Nb4Ni (Fmmm)

The starting structure is a guess, made by putting other elements into another crystal's structure, and relaxing or resizing it with learned potentials.

r2SCAN: meta-GGA DFT (VASP), gave the structure
PBEsol: plane-wave DFT (VASP), relaxed for itself
RPA@r2SCAN: random-phase approximation (VASP), at the r2SCAN geometry
SevenNet-0: machine-learned potential, relaxed for itself

Computing times, on virtual CPUs of a shared Intel Xeon server
Method | k-points | One run
r2SCAN (VASP) | 15×15×15 | not given
PBEsol (VASP) | 15×15×15 | not given
RPA@r2SCAN (VASP) | n/a | not given
SevenNet-0 | n/a | under 1 s on 1 CPU
PBEsol+DMFT (w2dynamics) | 14×14×14 | 15 min on 16 CPUs
One run is the wall time to compute the 5-atom cell from scratch, at fixed geometry with those k-points, plus any analysis of its bands, orbitals and charges, which differs between methods. The RPA's time for a cell covers about twenty starts of its program, on the primitive cell and several k-meshes, which count as one run. DMFT's k-points and times are for primitive cells, which can have fewer atoms, and one run covers its bands and all the iterations of its loop.

The properties listed below are for a state with no moment on Ni. The RPA's numerical error is about 5 meV per atom in a crystal with a clear gap and 15 in one without, or at times three times that, so it doesn't resolve smaller differences. Its formation energies count from magnetic elements whose own energies can be 0.1 to 0.2 eV per atom off. The density of states is a broadened average over interpolated bands, and can be 20% or more from the value at the Fermi level itself.

The crystal is orthorhombic (Fmmm). Its primitive cell in extended XYZ format, in Å:
5
Lattice="1.709 2.157 0 -1.709 2.157 0 1.709 0 11.153" pbc="T T T"
Ni 0 0 0
Nb 1.709 2.157 4.35
Nb 0 2.157 6.803
Nb 1.709 2.157 9.214
Nb 0 2.157 1.939

Formation energy (eV/atom): r2SCAN gives −0.047, PBEsol gives −0.059, RPA@r2SCAN gives −0.028, SevenNet-0 gives −0.040
Volume per atom (Å³): r2SCAN gives 16.44, PBEsol gives 16.03, SevenNet-0 gives 16.79
Density of states at E_F (states/eV per atom): r2SCAN gives 0.98, PBEsol gives 0.98

It has no band gap in r2SCAN, and the states at the Fermi level are mainly Nb d. Dynamical mean-field theory (PBEsol+DMFT in w2dynamics; U = 3 eV and J = 0.48 eV on Nb d; U = 8.5 eV and J = 0.93 eV on Ni d) describes the paramagnet at 600 K. Such results depend on U and J. The paramagnet is a Fermi liquid. It has a mass enhancement of 1.2 and no large unscreened d moment.

At 0 K, SevenNet-0 finds almost no stiffness against one strain.